Relaxed point defects in Ti2GaC (P63/mmc)

Each is one defect in a periodic cell, named by the atoms that it adds and removes. Nearby atoms may have rearranged, and its site needn't be the most stable one. Unless it was free, the lattice is the bulk crystal's, which may come from another functional.

P in place of one C atom (C23Ga24PTi48), relaxed in r2SCAN:
96
Lattice="-9.2041 -5.314 0 9.2041 -5.314 0 0 0 13.3574" pbc="T T T"
C -1.547 -7.949 0
C 1.547 -7.949 0
C -6.11 -5.314 0
C -3.068 -5.314 0
C 0 -5.314 0
C 3.068 -5.314 0
C 6.11 -5.314 0
C -4.602 -2.657 0
C -1.547 -2.679 0
C 1.547 -2.679 0
C 4.602 -2.657 0
P 0 0 0
Ti -3.08 -7.072 1.145
Ti 0 -7.071 1.145
Ti 3.08 -7.072 1.145
Ti -4.585 -4.425 1.145
Ti -1.539 -4.445 1.145
Ti 1.539 -4.445 1.145
Ti 4.585 -4.425 1.145
Ti -3.08 -1.778 1.145
Ti 3.08 -1.778 1.145
Ti -7.536 -4.351 1.223
Ti 7.536 -4.351 1.223
Ti 0 -1.926 1.223
Ga 0 -8.83 3.347
Ga -4.608 -6.195 3.343
Ga -1.535 -6.207 3.343
Ga 1.535 -6.207 3.343
Ga 4.608 -6.195 3.343
Ga -3.061 -3.54 3.343
Ga 3.061 -3.54 3.343
Ga -1.558 -0.899 3.347
Ga 1.558 -0.899 3.347
Ga 0 -3.603 3.368
Ga -6.084 -3.512 3.368
Ga 6.084 -3.512 3.368
Ti -3.068 -7.083 5.538
Ti 0 -7.084 5.541
Ti 3.068 -7.083 5.538
Ti -7.671 -4.429 5.528
Ti -4.6 -4.43 5.538
Ti -1.536 -4.43 5.538
Ti 1.536 -4.43 5.538
Ti 4.6 -4.43 5.538
Ti 7.671 -4.429 5.528
Ti -3.069 -1.772 5.541
Ti 0 -1.771 5.528
Ti 3.069 -1.772 5.541
C -1.533 -7.973 6.679
C 1.533 -7.973 6.679
C -6.139 -5.314 6.679
C -3.068 -5.314 6.679
C 0 -5.314 6.679
C 3.068 -5.314 6.679
C 6.139 -5.314 6.679
C -4.602 -2.657 6.679
C -1.533 -2.655 6.679
C 1.533 -2.655 6.679
C 4.602 -2.657 6.679
C 0 0 6.679
Ti 0 -8.857 7.829
Ti -4.6 -6.198 7.819
Ti -1.536 -6.198 7.819
Ti 1.536 -6.198 7.819
Ti 4.6 -6.198 7.819
Ti -6.135 -3.542 7.817
Ti -3.068 -3.545 7.819
Ti 0 -3.544 7.817
Ti 3.068 -3.545 7.819
Ti 6.135 -3.542 7.817
Ti -1.533 -0.885 7.829
Ti 1.533 -0.885 7.829
Ga -3.061 -7.088 10.015
Ga 3.061 -7.088 10.015
Ga 0 -7.025 9.99
Ga -7.647 -4.415 10.01
Ga -4.608 -4.433 10.015
Ga -1.535 -4.421 10.015
Ga 1.535 -4.421 10.015
Ga 4.608 -4.433 10.015
Ga 7.647 -4.415 10.01
Ga -3.121 -1.802 9.99
Ga 0 -1.798 10.01
Ga 3.121 -1.802 9.99
Ti 0 -8.702 12.135
Ti -1.668 -0.963 12.135
Ti 1.668 -0.963 12.135
Ti -4.585 -6.203 12.212
Ti -1.539 -6.183 12.212
Ti 1.539 -6.183 12.212
Ti 4.585 -6.203 12.212
Ti -3.08 -3.556 12.212
Ti 0 -3.557 12.213
Ti 3.08 -3.556 12.212
Ti -6.124 -3.536 12.213
Ti 6.124 -3.536 12.213
